Relaxed structures from a DFT study of one Cr atom on free-standing monolayer 1T-PtS2 with two S vacancies, one in each face and as close as they can be

They can include metastable forms and reference structures, such as a clean host or a free molecule. Learned potentials proposed many of the starting structures, and made any amorphous part.

A slab (CrPt16S30), relaxed in r2SCAN+rVV10:
47
Lattice="14.0943 0 0 -7.0471 12.206 0 0 0 16" pbc="T T F"
S 0.821 2.391 6.592
S 11.449 2.415 6.632
S -0.888 5.534 6.641
S -2.64 8.64 6.606
S 0.887 8.664 6.633
S -4.424 11.722 6.568
S 7.959 2.546 6.724
S 4.413 2.576 6.68
S 2.611 5.554 6.665
S 6.151 5.649 6.715
S 9.709 5.561 6.678
S 7.906 8.746 6.68
S 4.445 8.803 6.707
S -0.865 11.722 6.653
S 2.684 11.753 6.723
Pt 13.22 0.762 6.924
Pt 2.569 1.456 7.839
Pt -2.663 10.688 7.834
Pt -6.184 10.924 7.847
Pt 6.148 1.537 7.928
Pt 0.841 4.495 7.894
Pt 11.47 4.51 7.914
Pt 4.378 4.579 7.943
Pt 7.921 4.605 7.943
Pt -0.88 7.611 7.857
Pt -4.415 7.657 7.868
Pt 2.657 7.652 7.869
Pt 6.182 7.743 7.949
Pt 0.897 10.695 7.904
Pt 9.708 1.541 8
Pt 4.472 10.837 7.976
S 4.34 0.495 9.107
Cr -0.552 1.312 9.146
S 2.586 3.477 9.148
S -2.654 6.6 9.095
S 0.894 6.584 9.087
S 4.404 6.658 9.15
S -0.898 9.646 9.108
S -4.42 9.711 9.075
S 6.24 9.865 9.146
S 7.901 0.512 9.191
S 6.151 3.581 9.184
S 9.693 3.589 9.2
S 7.934 6.667 9.157
S 2.613 9.639 9.161
S -0.88 3.586 9.307
S 11.379 0.508 9.432

A slab (CrPt16S30), relaxed in r2SCAN+rVV10:
47
Lattice="14.0943 0 0 -7.0471 12.206 0 0 0 16" pbc="T T F"
S 5.414 11.952 6.395
S 1.184 2.714 6.666
S 11.069 2.72 6.679
S -4.304 11.676 6.95
S 2.421 11.727 6.932
Pt 0.298 0.657 7.048
S 4.526 2.69 6.976
S 7.716 2.682 6.979
S -0.952 5.6 6.951
S 2.593 5.646 7.045
S 9.562 5.673 7.006
S 4.335 8.674 7.049
S 6.091 5.737 7.093
S -2.682 8.65 7.062
S 0.815 8.654 7.051
S 7.884 8.745 7.119
S -0.946 11.723 7.073
Cr 12.327 1.492 8.006
Pt 2.705 1.527 8.1
Pt 9.565 1.536 8.111
Pt 11.336 4.576 8.14
Pt 4.24 10.836 8.095
Pt 0.807 4.517 8.167
Pt -6.049 10.755 8.246
Pt 6.114 1.572 8.315
Pt 4.349 4.641 8.302
Pt 7.841 4.643 8.296
Pt -0.932 7.596 8.277
Pt 2.582 7.668 8.304
Pt 9.637 7.651 8.307
Pt 6.103 7.782 8.339
Pt -2.653 10.66 8.339
Pt 0.799 10.689 8.296
S -1.016 3.38 9.289
S 2.559 3.498 9.423
S 9.627 3.535 9.431
S 6.099 10.007 9.398
S 4.321 0.534 9.529
S 7.928 0.538 9.508
S 0.807 6.536 9.501
S -2.692 6.554 9.499
S 2.633 9.759 9.507
S 6.103 3.616 9.565
S 4.344 6.69 9.567
S 7.86 6.686 9.572
S -4.399 9.646 9.605
S -0.908 9.613 9.587

A slab (CrPt16S30), relaxed in r2SCAN+rVV10:
47
Lattice="14.0943 0 0 -7.0471 12.206 0 0 0 16" pbc="T T F"
S 11.348 2.628 6.642
S 0.856 2.576 6.668
S 4.401 2.581 6.737
S -0.922 5.636 6.731
S 2.607 5.623 6.747
S -2.685 8.673 6.729
S 0.85 8.675 6.726
S 7.871 8.652 6.739
S -4.513 11.736 6.741
S 2.673 11.728 6.745
S 7.885 2.567 6.759
S 6.126 5.62 6.76
S 9.645 5.635 6.755
S 4.396 8.703 6.764
S -0.917 11.725 6.757
Pt 2.581 1.556 7.948
Cr -0.976 1.719 7.929
Pt 6.128 1.545 8.013
Pt 9.684 1.562 7.98
Pt 0.831 4.6 7.972
Pt 4.358 4.595 8.004
Pt 7.89 4.603 8
Pt 11.417 4.612 7.983
Pt -0.916 7.666 7.981
Pt 2.611 7.661 7.986
Pt 6.131 7.659 8.016
Pt 9.652 7.663 7.999
Pt -2.707 10.713 7.974
Pt 0.871 10.712 7.979
Pt 4.416 10.716 8.02
Pt 7.872 10.686 8.003
S 4.321 0.536 9.228
S 7.924 0.532 9.24
S 11.507 0.546 9.203
S -0.911 3.599 9.246
S 2.574 3.561 9.22
S 9.665 3.585 9.232
S -2.671 6.644 9.237
S 0.841 6.638 9.225
S 4.36 6.639 9.249
S -4.468 9.715 9.19
S -0.918 9.707 9.221
S 2.599 9.688 9.224
S 6.144 9.718 9.249
S 6.127 3.583 9.251
S 7.895 6.638 9.256
Pt 0.679 0.605 9.358

A slab (CrPt16S30), relaxed in r2SCAN+rVV10:
47
Lattice="14.0943 0 0 -7.0471 12.206 0 0 0 16" pbc="T T F"
S -4.376 11.66 6.432
S 0.806 2.421 6.572
S 4.397 2.532 6.581
S 7.934 2.518 6.614
S 6.148 5.511 6.612
S -2.64 8.58 6.602
S -0.847 11.654 6.603
S 11.459 2.389 6.663
S -0.889 5.501 6.663
S 2.612 5.568 6.655
S 9.714 5.55 6.675
S 0.908 8.629 6.672
S 2.696 11.672 6.755
S 4.53 8.881 6.901
S 7.844 8.852 6.874
Pt 13.3 0.856 7.064
Pt 2.583 1.435 7.699
Pt 6.133 1.498 7.836
Pt -2.66 10.646 7.783
Pt -6.129 11.037 7.846
Pt 0.848 4.468 7.89
Pt 4.383 4.528 7.872
Pt 11.473 4.471 7.931
Pt 7.911 4.562 7.885
Pt -0.879 7.571 7.872
Pt 2.673 7.638 7.923
Pt 9.679 7.627 7.892
Pt 0.892 10.655 7.924
Pt 9.651 1.529 7.96
Pt 6.183 7.673 7.995
Pt 4.459 10.926 8.172
S 4.323 0.469 9.014
S 7.848 0.509 9.145
S 2.605 3.407 9.081
S 6.142 3.52 9.107
S 0.899 6.537 9.102
S -2.66 6.559 9.098
S 4.423 6.566 9.133
S -0.922 9.619 9.109
S -4.41 9.718 9.056
S 9.654 3.563 9.165
S 7.934 6.59 9.158
S 2.613 9.632 9.222
S -0.867 3.54 9.321
Cr 13.28 1.099 9.408
S 11.086 0.562 9.568
S 6.402 10.897 9.566

A slab (CrPt16S30), relaxed in r2SCAN+rVV10:
47
Lattice="14.0943 0 0 -7.0471 12.206 0 0 0 16" pbc="T T F"
S -4.203 11.642 6.237
S 0.989 2.439 6.272
S 4.496 2.586 6.435
S -2.643 8.566 6.538
S -0.82 11.65 6.546
Pt -0.45 0.783 6.633
S 7.966 2.527 6.602
S -0.945 5.482 6.603
S 2.614 5.583 6.553
S 6.17 5.555 6.557
S 9.689 5.555 6.647
S 0.874 8.622 6.629
S 7.832 8.826 6.748
S 2.634 11.668 6.81
S 11.504 2.316 6.882
S 4.477 8.903 6.876
Pt 2.691 1.429 7.5
Pt -5.962 11.115 7.627
Pt 0.841 4.424 7.75
Pt -2.625 10.632 7.709
Pt 6.137 1.505 7.771
Pt 4.388 4.544 7.772
Pt -0.905 7.547 7.822
Pt 9.645 7.655 7.819
Pt 11.431 4.505 7.93
Pt 7.896 4.582 7.859
Pt 2.638 7.622 7.869
Pt 6.151 7.69 7.916
Pt 0.837 10.628 7.923
Pt 9.567 1.482 8.047
Pt 4.367 10.867 8.267
Cr 12.65 1.307 8.727
S 4.325 0.469 8.913
S 2.611 3.37 8.914
S 6.113 3.53 9.046
S 0.874 6.476 9.019
S -4.416 9.745 8.969
S -2.697 6.595 9.062
S 4.399 6.566 9.073
S 7.903 6.633 9.097
S -0.957 9.577 9.085
S 7.748 0.482 9.157
S -0.866 3.514 9.223
S 9.605 3.582 9.191
S 2.539 9.575 9.218
S 6.473 11.291 9.232
S 10.854 0.443 9.763

A slab (CrPt16S30, net moment 2 μB), relaxed in r2SCAN+rVV10:
47
Lattice="14.0943 0 0 -7.0471 12.206 0 0 0 16" pbc="T T F"
S 11.172 2.686 6.587
S 0.869 8.648 6.844
S 2.766 11.698 6.824
Cr 12.142 0.615 6.923
S 4.468 2.545 6.906
S 7.924 2.53 6.93
S -0.881 5.598 6.851
S 2.651 5.58 6.873
S 6.182 5.588 6.896
S 9.677 5.646 6.91
S 4.422 8.634 6.901
S 7.896 8.636 6.89
S -2.697 8.669 6.864
S -0.909 11.721 6.878
S -4.567 11.752 6.89
S 0.817 2.466 7.006
Pt 9.699 1.547 8.103
Pt 2.626 1.574 8.066
Pt 0.873 4.582 8.111
Pt 4.408 4.572 8.142
Pt 11.463 4.551 8.076
Pt -0.906 7.646 8.092
Pt 2.633 7.625 8.11
Pt -2.732 10.717 8.087
Pt 0.881 10.682 8.088
Pt 7.73 10.811 8.121
Pt 6.172 1.52 8.175
Pt 7.934 4.584 8.153
Pt 6.172 7.633 8.165
Pt 9.662 7.672 8.157
Pt 4.475 10.607 8.175
Pt -0.159 1.26 8.655
S 11.715 0.476 9.281
S -0.85 3.481 9.326
S 0.85 6.617 9.343
S -0.91 9.697 9.311
S -4.512 9.769 9.325
S 4.339 0.518 9.367
S 7.988 0.481 9.387
S 2.631 3.565 9.375
S 6.174 3.567 9.413
S 9.719 3.552 9.361
S -2.632 6.59 9.357
S 4.385 6.609 9.383
S 7.928 6.616 9.409
S 2.55 9.618 9.39
S 6.173 9.664 9.406

A slab (CrPt16S30, net moment 2 μB), relaxed in r2SCAN+rVV10:
47
Lattice="14.0943 0 0 -7.0471 12.206 0 0 0 16" pbc="T T F"
S 0.871 2.546 6.594
S 4.495 2.591 6.61
S -0.884 5.594 6.592
S 2.66 5.6 6.617
S 9.676 5.62 6.645
S 0.87 8.642 6.587
S 4.414 8.645 6.624
S -2.675 8.657 6.639
S -0.944 11.729 6.613
S 2.706 11.693 6.632
S 11.556 2.441 6.676
S 7.955 2.513 6.689
S 6.196 5.592 6.657
S 7.896 8.728 6.675
S -4.669 11.733 6.72
Pt 7.205 10.949 7.346
Pt 2.569 1.604 7.826
Pt -2.617 4.538 7.843
Pt 0.873 4.577 7.835
Pt -0.89 7.626 7.848
Pt 0.872 10.69 7.825
Pt -0.685 1.398 7.88
Pt 6.163 1.527 7.912
Pt 9.777 1.492 7.913
Pt 4.412 4.585 7.89
Pt 7.951 4.564 7.908
Pt 2.636 7.638 7.857
Pt 6.172 7.627 7.89
Pt -4.418 7.658 7.925
Pt 4.418 10.636 7.933
Pt -2.654 10.663 7.896
S 6.226 9.743 8.994
S 7.953 0.488 9.121
S 11.611 0.458 9.11
S 9.741 3.541 9.136
S -0.852 3.574 9.11
S 2.623 3.576 9.098
S -2.631 6.564 9.091
S 0.863 6.622 9.104
S 4.393 6.63 9.127
S -0.88 9.681 9.069
S 2.577 9.665 9.093
Cr -5.096 11.596 9.076
S 4.28 0.511 9.175
S 6.176 3.561 9.156
S 7.925 6.611 9.15
S -4.127 9.524 9.413

A slab (CrPt16S30), relaxed in r2SCAN+rVV10:
47
Lattice="14.0943 0 0 -7.0471 12.206 0 0 0 16" pbc="T T F"
S 0.88 2.544 6.592
S 4.502 2.586 6.612
S -0.874 5.59 6.592
S 2.669 5.596 6.617
S 9.686 5.614 6.645
S 0.879 8.638 6.587
S 4.424 8.64 6.622
S -2.666 8.653 6.64
S -0.936 11.724 6.614
S 2.714 11.689 6.632
S 11.567 2.436 6.677
S 7.962 2.507 6.691
S 6.205 5.586 6.656
S 7.905 8.727 6.677
S -4.659 11.732 6.711
Pt 7.22 10.943 7.346
Pt 2.576 1.599 7.824
Pt -2.607 4.533 7.844
Pt 0.882 4.573 7.835
Pt -0.881 7.622 7.848
Pt 0.881 10.685 7.826
Pt -0.672 1.395 7.879
Pt 6.172 1.522 7.914
Pt 9.787 1.488 7.914
Pt 4.421 4.58 7.89
Pt 7.96 4.558 7.909
Pt 2.646 7.634 7.857
Pt 6.182 7.622 7.888
Pt -4.409 7.653 7.925
Pt 4.428 10.632 7.933
Pt -2.648 10.658 7.897
S 6.233 9.737 8.994
S 7.963 0.483 9.123
S 11.623 0.453 9.11
S 9.751 3.536 9.137
S -0.841 3.571 9.112
S 2.632 3.572 9.099
S -2.622 6.56 9.091
S 0.873 6.619 9.104
S 4.403 6.625 9.126
S 7.934 6.606 9.149
S -0.871 9.676 9.07
S 2.588 9.662 9.09
Cr -5.093 11.59 9.079
S 4.285 0.508 9.175
S 6.185 3.557 9.157
S -4.12 9.52 9.413

A slab (CrPt16S30), relaxed in r2SCAN+rVV10:
47
Lattice="14.0943 0 0 -7.0471 12.206 0 0 0 16" pbc="T T F"
S -5.201 12.069 6.484
S 7.955 8.317 6.628
S -2.66 8.679 6.825
S 7.962 2.506 6.948
S 0.801 2.644 6.878
S 4.441 2.551 6.895
S 6.185 5.537 6.919
S 9.726 5.499 6.917
S -0.871 5.602 6.931
S 2.66 5.594 6.93
S 0.913 8.635 6.917
S 4.435 8.661 6.91
S -0.885 11.679 6.931
S 2.719 11.702 6.92
S 11.503 2.51 6.969
Cr -4.77 10.001 7.193
Pt 7.119 11.227 7.681
Pt 2.522 1.554 7.989
Pt 9.733 7.546 8.132
Pt 6.215 7.629 8.109
Pt 0.924 10.683 8.142
Pt -0.787 1.521 8.158
Pt 6.151 1.508 8.163
Pt 9.756 1.499 8.199
Pt -2.603 4.54 8.195
Pt 4.412 4.548 8.171
Pt 7.948 4.531 8.184
Pt 0.888 4.598 8.186
Pt -0.834 7.636 8.196
Pt 2.681 7.638 8.171
Pt -2.544 10.654 8.246
Pt 4.458 10.658 8.206
S 4.27 0.505 9.288
S -4.378 9.647 9.34
S 6.287 9.742 9.253
S 7.942 0.494 9.403
S 11.588 0.479 9.398
S 2.635 3.497 9.397
S 6.17 3.532 9.424
S -2.612 6.602 9.43
S 4.469 6.633 9.395
S 7.964 6.592 9.386
S 0.899 6.652 9.435
S 2.636 9.661 9.416
S 9.723 3.532 9.451
S -0.839 3.577 9.453
S -0.678 9.592 9.516

A slab (CrPt16S30, net moment 2 μB), relaxed in r2SCAN+rVV10:
47
Lattice="14.0943 0 0 -7.0471 12.206 0 0 0 16" pbc="T T F"
S 0.838 2.464 6.615
S 7.935 2.541 6.638
S 11.368 2.549 6.554
S 4.467 2.581 6.596
S -0.886 5.578 6.571
S 2.649 5.59 6.605
S 6.166 5.605 6.638
S 9.688 5.595 6.624
S 7.889 8.574 6.554
S -2.661 8.653 6.571
S 0.892 8.655 6.571
S 4.446 8.703 6.637
S -4.497 11.703 6.615
S -0.883 11.708 6.605
S 2.711 11.708 6.637
Pt 2.635 1.524 7.792
Pt 0.867 4.552 7.818
Pt 11.456 4.555 7.839
Pt -0.885 7.629 7.806
Pt 2.655 7.646 7.834
Pt 9.671 7.647 7.839
Pt -2.673 10.684 7.818
Pt 0.9 10.686 7.834
Pt 6.162 1.528 7.873
Pt 9.708 1.521 7.893
Pt 13.234 1.464 7.913
Pt 4.402 4.576 7.873
Pt 7.932 4.582 7.876
Pt 6.169 7.65 7.893
Pt 4.458 10.713 7.934
Pt 7.883 10.732 7.913
S 4.357 0.495 9.092
S 7.927 0.494 9.118
S 11.498 0.51 9.135
S -0.871 3.538 9.066
S 2.605 3.529 9.092
S 6.167 3.563 9.128
S 9.702 3.565 9.12
S -2.632 6.62 9.077
S 0.869 6.611 9.06
S 4.39 6.622 9.118
S 7.937 6.623 9.12
S -4.421 9.686 9.065
S -0.89 9.657 9.06
S 2.619 9.651 9.091
S 6.189 9.706 9.135
Cr 0.889 0.515 9.446

A slab (CrPt16S30), relaxed in r2SCAN+rVV10:
47
Lattice="14.0943 0 0 -7.0471 12.206 0 0 0 16" pbc="T T F"
Cr 6.157 11.694 6.554
S 0.858 2.505 6.864
S 11.468 2.525 6.934
S 4.429 2.56 6.91
S 7.937 2.555 6.941
S -0.889 5.588 6.88
S 2.658 5.59 6.883
S 6.178 5.601 6.941
S 9.679 5.591 6.923
S -2.654 8.646 6.881
S 0.881 8.649 6.873
S 4.442 8.682 6.909
S 7.919 8.674 6.935
S -4.45 11.701 6.864
S -0.879 11.717 6.883
S 2.69 11.716 6.909
Pt -0.835 1.479 8.087
Pt 2.59 1.498 8.065
Pt 0.878 4.561 8.107
Pt -0.884 7.629 8.125
Pt 2.645 7.635 8.128
Pt -6.186 10.748 8.087
Pt -2.66 10.69 8.107
Pt 0.885 10.683 8.128
Pt 6.147 1.526 8.167
Pt 9.72 1.527 8.182
Pt -2.623 4.564 8.161
Pt 4.392 4.565 8.167
Pt 7.932 4.582 8.195
Pt -4.408 7.656 8.161
Pt 6.18 7.659 8.182
Pt 4.413 10.688 8.208
S 4.336 0.503 9.363
S 7.931 0.503 9.395
S 11.544 0.508 9.386
S 2.601 3.508 9.363
S -0.841 3.637 9.445
S 6.155 3.556 9.43
S 9.709 3.558 9.429
S -2.64 6.616 9.377
S 0.881 6.606 9.362
S 4.399 6.621 9.395
S 7.934 6.633 9.429
S 2.58 9.63 9.405
S -4.32 9.663 9.446
S -0.888 9.67 9.362
S 6.21 9.748 9.385

A slab (CrPt16S30, net moment 2 μB), relaxed in r2SCAN+rVV10:
47
Lattice="14.0943 0 0 -7.0471 12.206 0 0 0 16" pbc="T T F"
Pt 6.195 11.908 6.642
S -2.638 8.678 6.746
S 0.833 2.505 6.796
S 4.416 2.584 6.777
S 7.935 2.581 6.776
S 11.443 2.579 6.754
S -0.879 5.619 6.769
S 2.635 5.6 6.761
S 6.158 5.639 6.781
S 9.687 5.626 6.764
S 0.892 8.681 6.75
S 4.434 8.722 6.774
S 7.926 8.717 6.811
S -4.43 11.734 6.752
S -0.871 11.74 6.752
S 2.687 11.748 6.781
Pt 2.617 1.524 7.981
Pt 6.165 1.56 8.015
Pt 9.706 1.57 8.028
Pt -2.644 4.614 8.017
Pt 0.864 4.59 8.021
Pt 4.392 4.592 8.022
Pt 7.925 4.617 8.021
Pt -4.404 7.669 8.002
Pt -0.872 7.665 8.001
Pt 2.656 7.662 7.988
Pt 6.181 7.691 8.027
Pt -6.131 10.722 7.999
Pt -2.64 10.716 7.985
Pt 0.9 10.72 7.997
Cr 13.106 1.694 8.069
Pt 4.42 10.739 8.053
S 4.37 0.535 9.237
S 4.41 6.647 9.244
S -2.644 6.66 9.246
S 0.893 6.65 9.242
S -0.871 9.701 9.242
S 7.932 0.544 9.254
S 11.448 0.538 9.332
S 2.612 3.54 9.256
S 6.167 3.592 9.276
S 9.686 3.606 9.27
S 7.937 6.652 9.273
S -4.37 9.706 9.263
S 2.623 9.676 9.264
S 6.199 9.767 9.261
S -0.892 3.681 9.358

A slab (CrPt16S30), relaxed in r2SCAN+rVV10:
47
Lattice="14.0943 0 0 -7.0471 12.206 0 0 0 16" pbc="T T F"
Pt 6.187 11.913 6.642
S -2.647 8.681 6.745
S 0.883 8.684 6.749
S 0.824 2.507 6.796
S 4.407 2.587 6.775
S 7.927 2.584 6.775
S 11.434 2.583 6.754
S -0.887 5.621 6.768
S 2.627 5.603 6.759
S 6.15 5.642 6.779
S 9.679 5.629 6.763
S 4.425 8.725 6.772
S 7.918 8.72 6.809
S -4.438 11.737 6.751
S -0.88 11.743 6.75
S 2.678 11.751 6.779
Pt 2.609 1.527 7.98
Pt 6.156 1.562 8.014
Pt 9.697 1.573 8.027
Pt -2.653 4.617 8.017
Pt 0.856 4.593 8.02
Pt 4.384 4.595 8.021
Pt 7.916 4.62 8.02
Pt -4.412 7.672 8.001
Pt -0.881 7.668 8
Pt 2.647 7.665 7.986
Pt 6.172 7.694 8.025
Pt -6.14 10.724 7.998
Pt -2.648 10.719 7.984
Pt 0.892 10.723 7.995
Cr 13.095 1.698 8.069
Pt 4.412 10.743 8.051
S 4.362 0.538 9.236
S -2.653 6.664 9.246
S 0.885 6.654 9.241
S 4.401 6.651 9.242
S -0.879 9.704 9.24
S 7.924 0.547 9.252
S 11.438 0.541 9.331
S 2.604 3.543 9.255
S 6.159 3.595 9.274
S 9.677 3.609 9.269
S 7.928 6.656 9.272
S -4.379 9.709 9.262
S 2.614 9.679 9.263
S 6.19 9.77 9.259
S -0.9 3.684 9.358

A slab (CrPt16S30, net moment 2 μB), relaxed in r2SCAN+rVV10:
47
Lattice="14.0943 0 0 -7.0471 12.206 0 0 0 16" pbc="T T F"
S -4.155 11.697 6.05
S 0.955 2.659 6.216
S 4.548 2.579 6.396
S -2.644 8.549 6.437
S 2.674 5.579 6.507
S -0.78 11.673 6.487
S -0.934 5.513 6.587
S 6.258 5.501 6.586
S 0.874 8.606 6.601
S 8.104 2.458 6.702
S 9.719 5.472 6.657
S 7.786 8.741 6.675
S 4.444 8.818 6.927
S 2.698 11.622 6.923
S 11.68 2.227 7.088
Pt 2.656 1.492 7.339
Pt -0.201 1.097 7.393
Pt -5.953 10.978 7.365
Pt -2.632 10.648 7.581
Pt 0.897 4.533 7.734
Pt 9.66 7.612 7.75
Pt 6.171 1.488 7.759
Pt 4.432 4.528 7.754
Pt -0.923 7.567 7.786
Pt 7.956 4.531 7.92
Pt 2.611 7.575 7.865
Pt 6.143 7.632 7.925
Pt 0.814 10.608 7.905
Pt -2.609 4.522 7.976
Pt 9.659 1.38 8.202
Pt 4.271 10.527 8.518
S -4.503 9.784 8.711
S 6.37 11.469 8.699
S 4.271 0.478 8.782
S 2.632 3.376 8.839
S 0.843 6.532 9.04
S -2.705 6.624 9.023
S -1.029 9.605 9.015
S 6.135 3.494 9.062
S 4.386 6.52 9.082
S 7.948 6.615 9.104
S 7.728 0.431 9.183
S 9.698 3.536 9.3
S 2.347 9.444 9.288
Cr 12.332 1.827 9.37
S -0.767 3.887 9.368
S 10.805 0.174 9.951

A slab (CrPt16S30, net moment 2 μB), relaxed in r2SCAN+rVV10:
47
Lattice="14.0943 0 0 -7.0471 12.206 0 0 0 16" pbc="T T F"
S 11.336 2.604 6.644
S 0.843 2.553 6.669
S 4.388 2.558 6.737
S -0.934 5.612 6.732
S 2.594 5.6 6.748
S 7.858 8.629 6.738
S -2.698 8.65 6.729
S 0.837 8.652 6.726
S -4.526 11.713 6.741
S 2.66 11.705 6.746
S 7.873 2.543 6.76
S 6.113 5.596 6.76
S 9.633 5.611 6.756
S 4.383 8.68 6.765
S -0.93 11.702 6.757
Pt 2.568 1.533 7.948
Cr 13.106 1.695 7.93
Pt 6.115 1.522 8.014
Pt 9.672 1.538 7.981
Pt 0.819 4.577 7.973
Pt 4.345 4.572 8.005
Pt 7.877 4.579 8.001
Pt 11.405 4.588 7.985
Pt -0.929 7.643 7.981
Pt 2.599 7.638 7.987
Pt 6.118 7.636 8.017
Pt 9.639 7.64 8
Pt -2.72 10.69 7.974
Pt 0.858 10.689 7.98
Pt 4.403 10.693 8.022
Pt 7.858 10.662 8
S 4.308 0.513 9.227
S 7.911 0.509 9.241
S 11.495 0.523 9.204
S 2.561 3.538 9.221
S -0.923 3.575 9.247
S 9.652 3.561 9.233
S -2.685 6.622 9.238
S 0.829 6.616 9.226
S 4.347 6.616 9.25
S -4.482 9.693 9.19
S -0.931 9.684 9.221
S 2.586 9.665 9.225
S 6.132 9.694 9.25
S 6.114 3.559 9.252
S 7.882 6.615 9.256
Pt 0.666 0.581 9.356
